Relaxed surfaces of AgBa2TeO6 (I4/m)

Miller indices refer to the conventional cell with roughly a = 5.8 Å, c = 9.0 Å. A slab's termination, or an adsorbate's site, needn't be the most stable one. Unless it was free, the lattice is the bulk crystal's, which may come from another functional.

A (101) slab (8 Ag, 16 Ba, 48 O and 8 Te atoms, net moment 0.2 μB), relaxed in r2SCAN:
80
Lattice="5.7371 0 0 0.0146 10.6256 0 0 0 35.1208" pbc="T T F"
Ag 0.087 10.537 8.199
O 2.059 0.537 8.885
Ba 0.049 3.631 9.161
O 4.454 6.103 9.24
Ba 2.89 8.504 9.244
O 2.81 3.236 9.323
O 1.497 6.265 9.359
O 5.684 8.608 9.41
O 4.667 1.227 9.47
Te 2.942 1.583 10.225
Te 0.024 6.899 10.322
O 1.261 2.104 11.196
O 3.014 10.621 11.331
Ba 2.892 5.044 11.414
O 4.166 7.537 11.43
O 0.059 5.325 11.457
Ba 0.053 10.331 11.569
O 3.939 2.529 11.703
O 1.217 7.829 11.658
Ag 0.011 3.102 12.674
Ag 2.901 8.455 12.782
O 1.751 3.772 13.789
O 4.631 9.081 13.823
Ba 2.886 1.256 13.896
Ba 0.022 6.511 13.919
O 0.001 0.946 14.129
O 2.892 6.256 14.117
O 4.496 4.016 14.219
O 1.625 9.369 14.19
Te 2.884 4.634 15.126
Te 0.018 9.966 15.167
O 1.285 5.239 16.074
O 4.153 10.541 16.096
O 2.874 3.023 16.171
O 0.042 8.343 16.179
Ba 0.018 2.777 16.351
Ba 2.894 8.059 16.35
O 1.126 0.189 16.499
O 4 5.489 16.491
Ag 2.887 0.894 17.567
Ag 0.02 6.185 17.554
O 4.644 1.59 18.63
O 1.78 6.89 18.621
Ba 2.889 4.302 18.769
Ba 0.027 9.645 18.771
O 2.879 9.361 18.941
O 1.622 1.84 19.046
O 0.032 4.056 18.95
O 4.505 7.164 19.025
Te 0.023 2.444 19.994
Te 2.903 7.738 19.954
O 4.148 3.063 20.902
O 1.296 8.335 20.931
O 0.015 0.823 21.003
O 2.905 6.133 20.991
Ba 2.885 0.568 21.201
Ba 0.021 5.822 21.225
O 1.155 3.307 21.331
O 4.027 8.624 21.298
Ag 0.02 9.249 22.339
Ag 2.896 3.977 22.447
O 4.705 4.55 23.418
O 1.705 9.875 23.463
Ba 2.869 7.373 23.552
O 2.848 1.754 23.664
Ba 0.015 2.035 23.707
O 4.492 10.167 23.691
O 5.644 7.084 23.789
O 1.646 4.975 23.925
Te 2.882 0.18 24.799
Te 5.702 5.496 24.896
O 3.977 5.852 25.651
O 2.975 9.097 25.71
O 1.41 0.814 25.762
O 0.097 3.843 25.798
O 4.19 0.976 25.881
Ba 0.032 9.2 25.877
Ba 2.858 3.447 25.96
O 0.848 6.542 26.236
Ag 2.834 7.168 26.922

A (101) slab (4 Ag, 8 Ba, 24 O and 4 Te atoms), relaxed in r2SCAN with the first 20 atoms held:
40
Lattice="5.7371 0 0 -2.8612 5.3128 0 0 0 34.0538" pbc="T T F"
Ag 0.011 3.098 12.73
O 1.776 3.787 13.797
Ba 2.879 1.216 13.938
O 0.012 0.945 14.113
O -1.249 4.05 14.216
Te 2.886 4.647 15.145
O 1.283 5.244 16.074
O 2.883 3.036 16.177
Ba 0.016 2.765 16.353
O 1.12 0.194 16.493
Ag 2.884 0.883 17.56
O 4.648 1.572 18.627
Ba 2.891 4.314 18.768
O 0.024 4.043 18.943
O 1.624 1.835 19.047
Te 0.021 2.432 19.976
O -1.582 3.029 20.904
O 0.019 0.821 21.008
Ba 2.889 0.55 21.183
O 1.131 3.292 21.324
Ag 2.828 5.059 8.039
O 1.77 0.549 9.043
O 4.476 1.036 9.334
O 2.721 3.194 9.284
Ba -0.024 3.347 9.304
Te 2.872 1.523 10.254
O 1.284 2.081 11.281
O 0.117 5.261 11.369
Ba 2.888 4.99 11.537
O 3.995 2.5 11.562
Ag 2.89 3.91 22.344
O -1.155 4.476 23.385
O 2.824 1.663 23.614
Ba -0.004 1.973 23.725
O 1.731 4.784 23.739
Te 2.83 0.155 24.817
O 1.327 0.743 25.732
O 0.063 3.789 25.667
O 4.166 0.957 25.843
Ba 2.878 3.709 25.941

A (112) slab (8 Ag, 16 Ba, 48 O and 8 Te atoms), relaxed in r2SCAN:
80
Lattice="10.1115 0 0 -2.89 9.6852 0 0 0 27.6508" pbc="T T F"
O 5.704 0.998 8.012
O -0.797 5.841 8.012
O 7.692 3.366 8.198
O 1.192 8.208 8.198
Te 6.66 2.119 9.103
Te 0.159 6.961 9.103
Ag 3.481 4.609 9.164
Ag 7.092 9.452 9.164
Ba 3.38 0.829 9.413
O 8.211 0.968 9.369
Ba -0.042 3.491 9.383
O 5.311 3.507 9.414
Ba 6.991 5.672 9.413
O 1.71 5.81 9.369
O -1.19 8.349 9.414
Ba 3.569 8.333 9.383
O 6.011 1.328 10.727
O -0.49 6.171 10.727
O 0.729 1.271 10.943
O 7.947 3.538 10.913
O 4.34 6.114 10.943
O 1.446 8.38 10.913
O 2.518 3.276 11.002
O 6.129 8.118 11.002
O 3.104 0.824 12.152
Ba 8.352 1.01 12.199
Ba 5.105 3.413 12.218
O 6.715 5.667 12.152
Ba 1.851 5.853 12.199
Ba -1.396 8.256 12.218
Te 1.662 2.203 12.324
Te 5.273 7.046 12.324
Ag 8.536 4.631 12.425
Ag 2.036 9.474 12.425
O 0.25 3.601 12.528
O 3.861 8.443 12.527
O 0.819 1.153 13.664
O 2.756 3.096 13.669
O 4.43 5.995 13.664
O 6.367 7.939 13.669
O 5.389 1.049 13.982
O 7.326 2.993 13.987
O -1.112 5.892 13.982
O 0.825 7.835 13.987
O 7.895 0.544 15.123
O 1.395 5.387 15.123
Ag 3.22 4.356 15.226
Ag 6.83 9.199 15.226
Te 6.483 1.942 15.327
Te -0.017 6.785 15.327
Ba 3.04 0.732 15.433
Ba 6.651 5.575 15.433
Ba -0.207 3.135 15.452
O 5.041 3.321 15.499
Ba 3.404 7.977 15.451
O -1.46 8.163 15.499
O 5.627 0.87 16.649
O -0.874 5.712 16.649
O 0.199 0.608 16.738
O 7.416 2.874 16.708
O 3.81 5.45 16.738
O 0.915 7.717 16.708
O 2.134 2.817 16.924
O 5.745 7.66 16.924
O 2.835 0.639 18.237
Ba 4.765 3.316 18.238
O 6.445 5.481 18.237
Ba -1.736 8.158 18.238
Ba 8.187 0.655 18.267
O -0.065 3.177 18.281
Ba 1.687 5.497 18.267
O 3.545 8.02 18.281
Te 1.486 2.026 18.548
Ag 8.275 4.379 18.487
Te 5.096 6.869 18.548
Ag 1.775 9.221 18.487
O 0.453 0.78 19.453
O 4.063 5.622 19.452
O 2.442 3.147 19.639
O 6.052 7.99 19.639

A (100) slab (8 Ag, 16 Ba, 48 O and 8 Te atoms), relaxed in r2SCAN:
80
Lattice="10.6256 0 0 -4.4298 9.6604 0 0 0 26.9328" pbc="T T F"
O 0.884 1.378 7.979
O 3.983 6.207 7.979
O 5.922 0.947 8.181
O -1.604 5.778 8.18
Ba 3.302 1.13 9.041
Ba -0.344 3.471 9.035
Ba 6.4 5.961 9.039
Ba 2.755 8.302 9.033
Ag 3.092 4.821 9.128
Ag 6.19 9.652 9.128
O 8.421 1.348 9.152
O 5.249 3.384 9.156
O 0.894 6.178 9.152
O -2.277 8.215 9.155
Te 6.72 2.189 9.321
Te -0.807 7.018 9.321
O 7.689 3.694 10.104
O 0.163 8.523 10.106
O 2.104 3.278 10.298
O 5.204 8.108 10.298
O 0.672 1.042 10.994
O 6.247 1.453 10.979
O 3.77 5.872 10.993
O -1.281 6.281 10.977
O 3.179 1.39 11.976
Te 1.56 2.429 11.973
O -0.063 3.464 11.976
O 6.278 6.22 11.975
Te 4.659 7.259 11.973
O 3.037 8.295 11.975
Ba 8.771 1.189 12.064
Ba 4.951 3.639 12.064
Ag 8.359 4.748 12.058
Ba 1.243 6.019 12.063
Ba -2.576 8.469 12.062
Ag 0.832 9.579 12.059
O 2.434 3.798 13.039
O 5.533 8.627 13.039
O 7.411 3.275 13.266
O -0.116 8.105 13.265
O 1.011 1.569 13.668
O 4.11 6.398 13.666
O 5.987 1.046 13.894
O -1.539 5.876 13.894
Ag 0.062 0.094 14.874
Ba 3.471 1.204 14.87
Ba -0.348 3.654 14.869
Ag 3.161 4.925 14.875
Ba 6.569 6.034 14.869
Ba 2.75 8.485 14.869
O 8.484 1.378 14.957
Te 6.862 2.414 14.96
O 5.243 3.454 14.957
O 0.958 6.209 14.957
Te -0.665 7.244 14.959
O -2.284 8.283 14.957
O 7.75 3.801 15.94
O 0.223 8.631 15.939
O 2.176 3.392 15.955
O 5.274 8.221 15.954
O 6.317 1.565 16.634
O -1.209 6.395 16.634
O 0.732 1.15 16.827
O 3.831 5.979 16.828
Te 1.702 2.655 17.612
Te 4.801 7.484 17.611
Ag 5.331 0.021 17.805
O 3.172 1.458 17.778
O 0.001 3.495 17.781
Ag -2.197 4.852 17.805
O 6.272 6.289 17.777
O 3.1 8.325 17.781
Ba 8.765 1.372 17.899
Ba 5.12 3.712 17.894
Ba 1.239 6.202 17.898
Ba -2.407 8.543 17.892
O 2.499 3.896 18.753
O 5.598 8.726 18.752
O 7.538 3.466 18.954
O 0.01 8.295 18.954

A (123) slab (6 Ag, 12 Ba, 36 O and 6 Te atoms, net moment 2 μB), relaxed in r2SCAN with the first 25 atoms held:
60
Lattice="6.0412 0 0 2.7286 12.5268 0 0 0 28.1175" pbc="T T F"
O 6.878 5.071 11.839
O 5.697 11.455 11.855
Ag 5.46 9.315 12.113
O 1.312 1.032 12.387
O 4.015 1.402 12.436
O 5.222 7.175 12.371
Ba 2.44 7.348 12.6
Te 5.46 5.38 13.086
Ba 2.44 3.413 13.572
O 6.905 9.359 13.736
O 5.698 3.586 13.801
O 3.567 9.728 13.785
Ag 5.461 1.445 14.059
O 4.042 5.689 14.333
O 7.952 11.832 14.317
O 6.745 6.059 14.381
Ba 5.169 12.005 14.545
Te 8.19 10.038 15.031
Ba 5.17 8.07 15.518
O 0.865 1.489 15.682
O 3.568 1.859 15.73
O 2.387 8.243 15.746
Ag 2.149 6.103 16.004
O 1.912 3.963 16.262
O 6.772 10.347 16.278
O 6.949 8.076 7.973
O 3.959 8.352 8.086
Ag 5.796 0.051 8.393
O 2.301 10.399 8.749
Ba 5.501 10.431 8.715
Te 2.354 8.498 9.026
Ba 5.408 6.759 9.717
O 1.47 0.033 9.821
O 2.691 6.752 9.827
O 4.218 0.48 9.938
Ag 2.528 4.648 10.05
O 2.4 2.573 10.509
O 7.338 8.849 10.599
O 4.231 9.132 10.608
Ba 5.694 2.669 10.864
Te 2.705 0.767 11.079
Ba 2.441 11.21 11.566
O 4.215 4.78 11.761
O 3.379 10.7 16.364
Ba 5.174 4.179 16.66
Te 2.185 2.139 17.035
Ba 5.225 0.404 17.435
O 3.328 6.261 17.541
O 6.284 6.71 17.484
O 2.471 0.278 17.65
Ag 5.079 10.724 17.841
O 0.73 2.448 18.183
O 3.486 2.726 18.259
Ba 2.178 8.61 18.447
O 4.84 8.739 18.452
Te 5.277 6.887 19.107
O 5.272 5.023 19.277
Ba 2.178 4.785 19.447
O 3.667 7.069 20.036
O 6.729 7.289 20.156

A (100) slab (8 Ag, 16 Ba, 48 O and 8 Te atoms), relaxed in r2SCAN:
80
Lattice="10.6256 0 0 -4.4298 9.6604 0 0 0 27.6154" pbc="T T F"
O 2.29 3.568 8.339
O 5.388 8.398 8.34
O 0.706 1.101 8.451
O 3.806 5.929 8.452
Ba 8.919 1.051 9.481
Te 1.518 2.366 9.526
Ba 4.765 3.715 9.483
Ba 1.392 5.881 9.479
Te 4.617 7.195 9.526
Ba -2.762 8.547 9.482
Ag 8.375 4.796 9.551
Ag 0.858 9.614 9.552
O 3.167 1.356 9.73
O -0.088 3.443 9.728
O 6.268 6.186 9.73
O 3.01 8.272 9.728
O 7.318 3.123 10.591
O -0.211 7.951 10.589
O 2.46 3.834 10.847
O 5.557 8.664 10.848
O 0.906 1.41 11.225
O 4.005 6.241 11.226
O 5.929 0.959 11.384
O -1.598 5.786 11.387
O 8.464 1.374 12.346
Te 6.829 2.363 12.283
O 5.248 3.437 12.345
O 0.938 6.205 12.346
Te -0.697 7.192 12.284
O -2.277 8.267 12.345
Ba 3.396 1.207 12.399
Ba -0.319 3.589 12.398
Ba 6.494 6.038 12.401
Ba 2.781 8.42 12.399
Ag 3.096 4.827 12.5
Ag 6.195 9.657 12.5
O 7.723 3.758 13.415
O 0.198 8.588 13.414
O 2.139 3.335 13.598
O 5.239 8.167 13.6
O 6.274 1.498 14.016
O -1.252 6.329 14.017
O 0.689 1.076 14.201
O 3.789 5.906 14.2
Ag 5.318 0.008 15.115
Ag -2.209 4.838 15.115
Ba 8.731 1.245 15.216
Ba 5.019 3.627 15.215
Ba 1.206 6.076 15.217
Ba -2.509 8.458 15.216
O 3.164 1.398 15.271
Te 1.584 2.473 15.332
O -0.051 3.46 15.27
O 6.264 6.228 15.27
Te 4.683 7.302 15.333
O 3.048 8.29 15.269
O 2.485 3.879 16.228
O 5.584 8.706 16.232
O 7.507 3.424 16.39
O -0.019 8.255 16.391
O 5.955 1.001 16.768
O -1.573 5.831 16.768
O 1.098 1.714 17.026
O 4.194 6.541 17.025
O 8.502 1.392 17.887
O 5.245 3.479 17.885
O 0.975 6.221 17.888
O -2.28 8.309 17.885
Ag 0.029 0.05 18.064
Ba 3.649 1.117 18.133
Te 6.896 2.47 18.089
Ba -0.505 3.784 18.136
Ag 3.137 4.868 18.064
Ba 6.747 5.95 18.133
Te -0.631 7.299 18.09
Ba 2.593 8.613 18.135
O 7.706 3.735 19.163
O 0.181 8.564 19.165
O 6.125 1.266 19.275
O -1.403 6.097 19.276

A (112) slab (12 Ag, 24 Ba, 72 O and 12 Te atoms), relaxed in r2SCAN with the first 44 atoms held:
120
Lattice="10.1115 0 0 -2.89 9.6852 0 0 0 33.664" pbc="T T F"
O 2.681 3.016 13.737
O 6.292 7.858 13.737
O 5.464 1.13 13.913
O -1.037 5.972 13.913
O 7.36 3.09 14.04
O 0.859 7.933 14.04
O 7.905 0.622 15.067
O 1.405 5.464 15.067
Ba 3.083 0.746 15.329
Te 6.514 1.956 15.329
Ba -0.167 3.167 15.328
Ag 3.263 4.378 15.329
Ba 6.694 5.588 15.329
Te 0.013 6.799 15.329
Ba 3.443 8.01 15.328
Ag 6.874 9.22 15.329
O 5.122 3.291 15.591
O -1.379 8.134 15.591
O 5.668 0.822 16.617
O -0.833 5.665 16.617
O 7.564 2.783 16.744
O 1.063 7.626 16.744
O 0.234 0.897 16.92
O 3.845 5.74 16.92
O 2.13 2.858 17.047
O 5.741 7.701 17.047
O 2.676 0.389 18.073
O 6.287 5.232 18.073
Ba 7.965 0.513 18.336
Te 1.284 1.724 18.335
Ba 4.715 2.935 18.335
Ag 8.145 4.145 18.335
Ba 1.465 5.356 18.336
Te 4.895 6.567 18.335
Ba -1.786 7.777 18.335
Ag 1.645 8.988 18.335
O -0.108 3.059 18.597
O 3.503 7.901 18.597
O 0.438 0.59 19.624
O 4.049 5.433 19.624
O 2.334 2.551 19.751
O 5.945 7.393 19.751
O 5.116 0.665 19.927
O -1.384 5.507 19.927
O 5.698 0.998 8.011
O -0.803 5.84 8.011
O 7.684 3.366 8.204
O 1.184 8.209 8.204
Te 6.652 2.115 9.106
Te 0.152 6.958 9.106
Ag 3.474 4.608 9.175
Ag 7.085 9.45 9.175
Ba 3.372 0.823 9.413
O 8.206 0.968 9.372
Ba -0.049 3.488 9.381
O 5.303 3.502 9.423
Ba 6.982 5.666 9.413
O 1.705 5.811 9.372
O -1.197 8.345 9.423
Ba 3.562 8.33 9.381
O 6.003 1.319 10.727
O -0.497 6.162 10.727
O 0.739 1.28 10.914
O 7.941 3.527 10.917
O 4.35 6.123 10.914
O 1.44 8.37 10.917
O 2.519 3.291 11.035
O 6.13 8.134 11.035
O 3.102 0.808 12.153
Ba 8.34 1.007 12.219
Ba 5.081 3.408 12.231
O 6.713 5.651 12.153
Ba 1.839 5.85 12.219
Ba -1.419 8.25 12.231
Te 1.658 2.183 12.323
Te 5.269 7.026 12.323
Ag 8.54 4.639 12.411
Ag 2.039 9.481 12.412
O 0.227 3.566 12.546
O 3.838 8.409 12.546
O 0.788 1.087 13.626
O 4.398 5.93 13.626
O 7.01 2.593 20.038
O 0.509 7.436 20.038
O 7.571 0.114 21.118
O 1.07 4.957 21.118
Te 6.14 1.497 21.341
Ag 2.869 3.884 21.253
Te -0.361 6.34 21.341
Ag 6.479 8.727 21.253
Ba 2.717 0.272 21.433
Ba -0.542 2.673 21.445
Ba 6.327 5.115 21.433
Ba 3.069 7.516 21.445
O 4.696 2.872 21.511
O -1.805 7.715 21.511
O 5.279 0.389 22.629
O -1.222 5.232 22.629
O 9.968 0.153 22.747
O 3.468 4.996 22.747
O 7.059 2.4 22.75
O 0.558 7.243 22.75
O 1.795 2.361 22.937
O 5.405 7.204 22.937
O 2.494 0.178 24.241
O 6.105 5.021 24.241
Ba 7.847 0.193 24.283
O -0.408 2.712 24.292
Ba 4.426 2.857 24.251
Ba 1.346 5.035 24.283
O 3.203 7.555 24.292
Ba -2.075 7.7 24.251
Ag 7.934 3.915 24.489
Ag 1.434 8.758 24.489
Te 1.145 1.565 24.558
Te 4.756 6.408 24.558
O 0.114 0.314 25.46
O 3.724 5.157 25.46
O 2.1 2.683 25.653
O 5.711 7.525 25.653

A (101) slab (8 Ag, 16 Ba, 48 O and 8 Te atoms, net moment 0.2 μB), relaxed in r2SCAN:
80
Lattice="5.7398 0 0 0.0119 10.6343 0 0 0 35.1326" pbc="T T F"
Ag 0.06 2.994 8.197
O 2.039 3.623 8.928
Ba 0.049 6.721 9.182
Ba 2.879 0.97 9.257
O 2.805 6.326 9.335
O 4.458 9.196 9.252
O 5.67 1.071 9.418
O 1.499 9.366 9.368
O 4.664 4.317 9.473
Te 2.947 4.677 10.24
Te 0.026 9.997 10.331
O 1.273 5.204 11.228
O 4.157 0.001 11.439
O 3.016 3.097 11.358
Ba 2.895 8.144 11.422
O 0.065 8.426 11.469
Ba 0.049 2.801 11.572
O 1.208 0.301 11.665
O 3.955 5.637 11.706
Ag 0.016 6.201 12.688
Ag 2.895 0.924 12.791
O 4.629 1.543 13.831
O 1.755 6.867 13.802
Ba 2.894 4.354 13.904
Ba 0.026 9.613 13.928
O 0.005 4.04 14.134
O 2.897 9.353 14.121
O 1.621 1.84 14.199
O 4.501 7.111 14.224
Te 2.891 7.734 15.134
Te 0.012 2.436 15.173
O 4.149 3.009 16.103
O 1.294 8.339 16.084
O 0.039 0.814 16.189
O 2.885 6.124 16.18
Ba 2.891 0.529 16.357
Ba 0.025 5.877 16.359
O 1.133 3.291 16.504
O 4.013 8.59 16.492
Ag 2.896 3.993 17.571
Ag 0.028 9.29 17.562
O 4.651 4.693 18.641
O 1.791 9.993 18.629
Ba 0.021 2.12 18.776
Ba 2.899 7.406 18.774
O 2.873 1.834 18.944
O 1.63 4.944 19.049
O 0.039 7.159 18.953
O 4.515 10.274 19.03
Te 2.9 0.213 19.959
Te 0.033 5.549 19.998
O 1.291 0.809 20.934
O 4.163 6.172 20.909
O 0.027 3.93 21.012
O 2.919 9.243 20.998
Ba 2.898 3.67 21.204
Ba 0.03 8.929 21.229
O 4.023 1.105 21.301
O 1.169 6.416 21.331
Ag 0.017 1.725 22.342
Ag 2.908 7.083 22.444
O 4.709 7.646 23.427
O 1.704 2.348 23.468
Ba 2.875 10.482 23.561
O 4.495 2.648 23.693
O 2.859 4.857 23.664
Ba 0.029 5.139 23.71
O 5.648 10.186 23.775
O 1.651 8.079 23.904
Te 2.898 3.286 24.802
Te 5.717 8.607 24.893
O 2.982 1.577 25.715
O 4 8.967 25.66
O 1.425 3.918 25.765
O 0.12 6.957 25.798
Ba 0.034 1.679 25.875
O 4.206 4.087 25.88
Ba 2.876 6.562 25.95
O 0.885 9.66 26.205
Ag 2.864 10.289 26.935

A (112) slab (8 Ag, 16 Ba, 48 O and 8 Te atoms), relaxed in r2SCAN:
80
Lattice="10.1142 0 0 2.8935 9.6954 0 0 0 27.6621" pbc="T T F"
O 9.52 0.673 8.022
O 5.909 5.521 8.022
O 7.82 3.257 8.208
O 4.21 8.105 8.208
Te 8.719 1.91 9.112
Te 5.108 6.758 9.113
Ag 1.81 4.422 9.174
Ag 8.314 9.27 9.174
Ba 1.874 0.725 9.392
O 7.002 1.015 9.422
O 10.266 3.067 9.379
Ba 5.407 3.244 9.421
Ba 8.377 5.572 9.393
O 3.392 5.862 9.422
O 6.656 7.914 9.379
Ba 11.911 8.092 9.421
O 9.289 1.064 10.738
O 5.678 5.911 10.738
O 4.223 0.832 10.948
O 7.724 3.551 10.919
O 10.727 5.68 10.948
O 4.113 8.399 10.919
O 2.814 3.119 11.007
O 9.318 7.967 11.007
Ba 7.031 0.791 12.225
O 5.331 2.978 12.16
Ba 10.266 3.217 12.206
Ba 3.421 5.638 12.225
O 11.835 7.826 12.16
Ba 6.656 8.065 12.206
Te 3.596 1.991 12.329
Te 10.1 6.839 12.329
Ag 6.845 4.429 12.432
Ag 3.235 9.277 12.432
O 1.852 1.038 12.53
O 8.355 5.885 12.53
O 4.359 0.882 13.67
O 3.052 3.297 13.672
O 10.863 5.73 13.67
O 9.555 8.144 13.672
O 9.382 0.384 13.99
O 8.074 2.798 13.992
O 5.771 5.231 13.99
O 4.464 7.646 13.992
O 10.582 2.642 15.133
O 6.971 7.49 15.133
Ag 1.978 4.099 15.23
Ag 8.481 8.946 15.23
Te 8.837 1.689 15.333
Te 5.226 6.537 15.333
Ba 5.402 2.89 15.437
Ba 11.906 7.737 15.437
Ba 2.167 0.463 15.456
O 7.102 0.702 15.502
Ba 8.671 5.311 15.456
O 3.492 5.55 15.502
O 4.71 0.129 16.743
O 9.619 0.561 16.655
O 8.21 2.848 16.714
O 11.214 4.977 16.743
O 6.009 5.409 16.655
O 4.6 7.696 16.714
O 3.145 2.616 16.924
O 9.648 7.464 16.924
Ba 7.026 0.436 18.241
O 5.431 2.666 18.24
Ba 3.416 5.284 18.241
O 11.935 7.513 18.24
O 2.167 0.614 18.283
Ba 10.56 2.955 18.27
O 8.671 5.461 18.283
Ba 6.949 7.803 18.27
Te 3.715 1.77 18.549
Ag 7.013 4.106 18.488
Te 10.218 6.617 18.55
Ag 3.403 8.953 18.488
O 4.613 0.423 19.454
O 11.117 5.271 19.454
O 2.914 3.007 19.64
O 9.418 7.855 19.64

A (123) slab (6 Ag, 12 Ba, 36 O and 6 Te atoms, net moment 1.7 μB), relaxed in r2SCAN with the first 25 atoms held:
60
Lattice="6.0451 0 0 2.7325 12.5351 0 0 0 28.1226" pbc="T T F"
O 6.883 5.074 11.838
O 5.706 11.462 11.861
Ag 5.463 9.321 12.115
O 1.31 1.033 12.391
O 4.018 1.409 12.436
O 5.22 7.179 12.368
Ba 2.441 7.352 12.601
Te 5.463 5.383 13.088
Ba 2.44 3.415 13.575
O 6.907 9.358 13.74
O 5.705 3.588 13.808
O 3.57 9.734 13.785
Ag 5.462 1.446 14.061
O 4.042 5.693 14.338
O 7.952 11.84 14.315
O 6.75 6.069 14.383
Ba 5.172 12.013 14.548
Te 8.194 10.044 15.035
Ba 5.171 8.075 15.521
O 0.861 1.483 15.686
O 3.569 1.859 15.731
O 2.392 8.248 15.754
Ag 2.149 6.106 16.008
O 1.906 3.965 16.261
O 6.773 10.353 16.284
O 6.961 8.081 7.98
O 3.964 8.357 8.085
Ag 5.8 0.047 8.402
Ba 5.51 10.437 8.72
O 2.305 10.404 8.752
Te 2.364 8.503 9.032
Ba 5.417 6.767 9.718
O 1.472 0.031 9.826
O 2.702 6.752 9.829
O 4.219 0.478 9.941
Ag 2.534 4.651 10.074
O 2.399 2.572 10.506
O 7.347 8.851 10.603
O 4.232 9.141 10.605
Ba 5.699 2.666 10.865
Te 2.707 0.764 11.085
Ba 2.446 11.213 11.576
O 4.22 4.774 11.763
O 3.384 10.697 16.356
Ba 5.173 4.177 16.668
Te 2.185 2.144 17.04
Ba 5.224 0.387 17.429
O 3.332 6.26 17.542
O 6.301 6.666 17.49
O 2.469 0.287 17.634
Ag 5.067 10.75 17.905
O 0.724 2.448 18.183
O 3.481 2.746 18.261
Ba 2.186 8.618 18.437
O 4.881 8.703 18.357
Te 5.277 6.906 19.103
O 5.28 5.035 19.291
Ba 2.172 4.802 19.452
O 3.668 7.067 20.037
O 6.722 7.321 20.153
